Relaxed crystal structures

LuFe4Al8 (I4/mmm), relaxed in PBE:
{"group": "I4/mmm", "cell": {"a": 8.659, "c": 4.998}, "sites": [["Lu", "2a", 0, 0, 0], ["Fe", "8f", 0.25, 0.25, 0.25], ["Al", "8i", 0.3395, 0, 0], ["Al", "8j", 0.2804, 0.5, 0]]}

Lu2Fe3Co (R-3m), relaxed in PBE:
{"group": "R-3m", "cell": {"a": 5.065, "c": 12.403}, "sites": [["Lu", "6c", 0, 0, 0.3748], ["Co", "3a", 0, 0, 0], ["Fe", "9d", 0.5, 0, 0.5]]}

Fe4Co3Al (R-3m), relaxed in PBE:
{"group": "R-3m", "cell": {"a": 8.035, "c": 4.954}, "sites": [["Al", "3a", 0, 0, 0], ["Fe", "3b", 0, 0, 0.5], ["Fe", "9e", 0.5, 0, 0], ["Co", "9d", 0.5, 0, 0.5]]}

LuFe8Co4 (I4/mmm), relaxed in PBE:
{"group": "I4/mmm", "cell": {"a": 8.329, "c": 4.732}, "sites": [["Lu", "2a", 0, 0, 0], ["Co", "8f", 0.25, 0.25, 0.25], ["Fe", "8i", 0.358, 0, 0], ["Fe", "8j", 0.2752, 0.5, 0]]}
